Relaxed surfaces of Th4Ge4MoTiN14 (Cm)

Miller indices refer to the conventional cell with roughly a = 11.4 Å, b = 11.4 Å, c = 5.3 Å, beta = 90.2°. A slab's termination, or an adsorbate's site, needn't be the most stable one. Unless it was free, the lattice is the bulk crystal's, which may come from another functional.

A (021) slab (12 Ge, 3 Mo, 42 N, 12 Th and 3 Ti atoms), relaxed in r2SCAN with the first 28 atoms held:
72
Lattice="9.5933 0 0 2.875 9.2178 0 0 0 27.7034" pbc="T T F"
N 3.836 2.926 11.679
N 9.458 8.987 12.062
Ge 2.474 1.809 12.173
N 11.429 6.43 12.156
N 6.284 4.577 12.538
Th 5.802 2.098 12.851
Ge 9.624 3.554 12.892
Th 3.71 5.065 12.911
Ge 6.238 8.143 12.923
N 8.348 2.175 13.037
N 4.56 7.399 13.012
N 3.436 0.705 13.359
N 1.645 2.902 13.431
Ge 7.289 5.383 13.824
N 7.497 7.233 13.875
N 9.099 4.897 14.023
N 11.846 8.76 13.973
Th 9.921 7.178 14.12
Mo 8.482 1.225 14.608
N 4.444 3.236 14.677
Ti 3.744 7.809 14.66
N 6.694 0.969 14.961
N 2.872 6.169 14.975
Th 2.613 1.786 15.369
N 6.744 5.11 15.548
N 9.49 1.953 15.931
Ge 5.382 3.993 16.042
N 4.744 8.615 16.025
N 1.189 0.84 7.855
Ge 12.144 8.924 8.028
N 3.25 2.273 8.891
Th 2.866 0.008 9.025
Th 0.947 2.684 9.122
N 5.457 0.109 9.199
N 1.841 5.05 9.254
Ge 3.332 6.019 9.401
N 8.548 0.924 9.522
Ge 6.829 1.277 9.468
N 3.536 7.779 9.462
N 4.75 5.036 9.836
Ge 4.378 3.187 9.928
N 6.241 2.819 10.118
N 8.9 6.525 10.094
Th 7.066 5.064 10.521
Mo 8.47 8.211 10.71
N 1.525 1.021 10.846
Ti 10.427 5.608 10.751
N 9.458 4.014 11.074
N 6.673 7.885 11.053
Th 12.198 8.782 11.529
N 9.223 6.826 16.397
Ge 2.894 5.714 16.805
Ge 6.235 1.101 16.855
Th 8.696 4.329 16.916
N 4.588 0.382 17.056
Th 6.592 7.293 17.061
N 1.569 4.502 17.248
N 6.317 2.889 17.26
N 4.549 5.133 17.289
Ge 10.366 7.683 17.458
N 2.268 1.736 17.588
N 7.568 0.219 17.74
N 2.469 7.205 17.782
Th 0.55 0.209 17.963
N 7.323 5.407 18.36
Mo 1.828 3.244 18.642
Ti 3.656 0.95 18.653
N 5.565 8.616 18.814
N 9.78 2.688 18.969
Th 5.653 4.155 19.128
N 3.49 2.952 19.62
N 4.5 2.236 20.106

A (010) slab (8 Ge, 2 Mo, 28 N, 8 Th and 2 Ti atoms), relaxed in r2SCAN with the first 16 atoms held:
48
Lattice="5.3099 0 0 0.1133 11.4057 0 0 0 29.4432" pbc="T T F"
N 4.241 2.502 13.302
N 4.298 8.955 13.33
Ge 0.245 5.705 13.517
N 3.735 5.664 13.459
Th 2.696 11.285 13.81
N 1.181 4.237 14.236
N 1.157 7.069 14.397
Ge 0.092 2.853 14.744
Ge 0.148 8.556 14.699
N 1.1 1.366 15.046
N 1.238 9.94 15.207
Th 2.64 5.582 15.633
Ge 0.188 0.002 15.927
N 3.792 11.367 15.984
N 4.241 3.252 16.113
N 4.298 8.205 16.141
Ge 0.145 0.06 8.121
N 3.907 10.666 8.159
N 1.054 1.469 8.477
Ge 4.716 9.276 9.104
N 1.046 10.031 9.171
Th 2.42 0.356 9.95
N 3.962 2.545 10.578
N 4.194 8.455 10.568
N 1.489 1.721 11.783
Mo 4.927 1.681 11.788
Ti 5.171 9.696 11.821
N 4.236 11.383 11.761
N 1.227 5.757 11.883
Th 2.537 3.882 12.103
Th 2.61 7.599 12.209
N 1.656 9.793 12.231
Th 2.554 1.896 17.234
N 1.6 4.09 17.212
Th 2.593 9.585 17.34
N 1.17 0.054 17.56
Ti 5.114 3.993 17.622
N 4.179 5.68 17.683
N 1.545 7.424 17.661
Mo 4.984 7.384 17.655
N 4.137 2.753 18.875
N 4.019 8.248 18.866
Th 2.477 6.058 19.493
Ge 4.66 3.573 20.339
N 0.989 4.328 20.272
N 1.111 7.172 20.966
N 3.851 4.963 21.284
Ge 0.201 5.763 21.322

A (22-1) slab (16 Ge, 4 Mo, 56 N, 16 Th and 4 Ti atoms), relaxed in r2SCAN with the first 40 atoms held:
96
Lattice="8.0273 0 0 0.0015 13.267 0 0 0 29.0119" pbc="T T F"
Ge 2.872 7.472 12.114
N 0.004 12.365 12.241
Th 1.453 10.333 12.29
Th 2.697 3.781 12.414
N 4.833 1.63 12.555
N 5.153 4.686 12.799
Ge 3.996 0.06 12.946
N 1.277 7.987 12.924
N 5.271 11.939 12.868
N 1.128 2.02 13.036
Ge 0.015 6.674 12.972
Th 6.749 2.923 13.327
N 0.703 4.995 13.271
Th 5.238 9.473 13.532
N 3.94 7.415 13.597
Mo 6.861 12.367 13.691
Ge 5.151 6.093 13.956
N 6.694 7.162 14.113
N 2.917 10.244 14.235
N 7.248 10.743 14.466
N 3.362 0.115 14.665
N 6.863 0.556 14.777
N 2.72 3.775 14.9
Ti 1.135 4.775 15.091
Ge 2.834 11.7 15.326
Th 1.414 1.294 15.503
N 7.993 3.326 15.453
Th 2.659 8.009 15.627
N 4.796 5.858 15.768
N 5.116 8.914 16.012
N 5.232 2.9 16.081
N 1.24 12.215 16.137
Ge 3.959 4.287 16.158
N 1.091 6.247 16.248
Ge 8.005 10.901 16.184
Th 6.711 7.151 16.54
N 0.666 9.223 16.483
Th 5.199 0.434 16.745
N 3.902 11.643 16.81
Mo 6.822 3.328 16.904
N 3.001 1.552 8.22
N 3.575 5 8.485
Ti 1.196 9.517 8.545
Ge 2.95 3.233 8.815
N 8.02 8.129 8.817
N 2.676 8.462 8.783
Th 1.758 6.197 9.111
Th 3.102 12.918 9.233
N 4.714 10.851 9.347
N 1.213 3.839 9.466
N 1.059 10.877 9.747
N 5.239 7.705 9.824
Ge 4.037 9.223 9.775
N 5.25 0.289 9.947
Ge 0.144 2.53 9.963
N 0.628 0.813 10.052
Th 6.601 11.773 10.246
Th 5.132 5.245 10.268
Mo 6.929 8.11 10.367
N 3.857 3.151 10.477
Ge 5.151 1.877 10.748
N 6.647 3.041 10.785
N 2.942 5.98 11.095
N 7.422 6.524 11.162
N 3.437 9.181 11.543
N 6.865 9.561 11.532
N 2.743 12.8 11.709
Ti 1.159 0.548 11.824
Ge 5.135 10.336 17.162
N 6.65 11.426 17.316
N 2.875 1.267 17.477
N 7.163 1.725 17.688
N 3.293 4.433 17.882
N 6.852 4.826 18.017
N 2.632 7.883 18.232
Ti 1.054 9.007 18.318
Ge 2.833 2.765 18.591
Th 1.206 5.531 18.639
N 7.782 7.622 18.583
Th 2.42 12.448 18.703
N 5.001 9.841 18.955
N 1.137 3.204 19.149
Ge 4.132 8.297 19.098
N 1.041 10.682 19.071
N 5.048 13.092 19.306
Ge 0.034 1.765 19.462
N 0.517 0.037 19.67
Th 6.993 11.377 19.726
N 5.017 6.977 19.92
N 4.024 2.743 20.002
Th 5.666 4.587 20.027
Ge 5.216 1.419 20.073
Mo 6.869 7.631 20.235
N 6.674 2.4 20.495
N 7.487 5.963 20.753
N 7.164 9.176 21.039

A (201) slab (12 Ge, 3 Mo, 42 N, 12 Th and 3 Ti atoms), relaxed in r2SCAN with the first 24 atoms held:
72
Lattice="9.6558 0 0 3.0458 9.1628 0 0 0 26.8292" pbc="T T F"
N 9.689 5.257 11.677
N 8.045 7.536 11.677
N 7.96 2.858 12.126
N 5.223 6.652 12.126
Th 7.172 0.567 12.267
Ge 9.68 3.472 12.281
Th 2.801 6.627 12.267
Ge 6.349 8.091 12.281
N 0.019 0.014 12.619
Mo 8.912 6.429 12.865
N 5.243 1.856 13.008
N 3.416 4.39 13.008
N 10.373 7.483 13.343
Th 5.926 4.275 13.411
N 10.175 3.457 14.035
N 6.49 8.565 14.035
N 7.917 5.711 14.204
Ge 4.241 1.063 14.305
Ge 2.346 3.69 14.305
Th 0.765 0.552 14.878
N 2.769 1.998 14.857
N 7.939 0.529 15.03
N 3.006 7.367 15.03
Ti 10.837 7.818 15.152
N 7.932 0.693 7.812
N 3.159 7.308 7.812
N 10.655 5.144 8.401
N 8.243 8.488 8.401
Ge 6.36 0.594 8.714
Th 10.334 2.879 8.682
Ge 2.57 5.848 8.714
Th 5.992 8.898 8.682
N 2.905 2.095 8.813
Mo 11.951 8.622 8.801
N 8.367 3.936 9.295
N 6.375 6.698 9.295
N 0.674 0.486 9.431
Th 8.737 6.303 9.463
N 6.213 1.615 10.182
N 3.493 5.386 10.182
N 11.002 7.936 10.202
Ge 7.209 3.202 10.425
Ge 5.312 5.831 10.425
Th 3.779 2.726 10.836
N 5.792 4.178 11.031
N 2.911 0.304 11.122
N 1.207 2.667 11.122
Ti 1.08 0.779 11.256
N 6.809 3.137 15.645
N 5.125 5.472 15.645
N 4.971 0.769 16.035
N 2.298 4.474 16.035
Ge 6.726 1.341 16.168
Th 9.457 4.508 16.243
Ge 3.394 5.959 16.168
Th 7.261 7.552 16.243
N 9.712 7.006 16.39
Mo 5.942 4.287 16.815
N 10.143 2.243 16.969
N 5.328 8.918 16.969
Th 3.04 2.193 17.172
N 7.387 5.329 17.415
N 7.345 0.94 17.857
N 4.802 3.464 17.902
N 3.209 6.674 17.857
Ge 9.073 1.319 18.069
Ge 4.113 8.193 18.069
Th 10.484 7.563 18.521
N 9.748 5.378 18.755
N 8.179 7.554 18.755
Ti 8.049 5.807 19.121
N 12.697 9.16 19.158
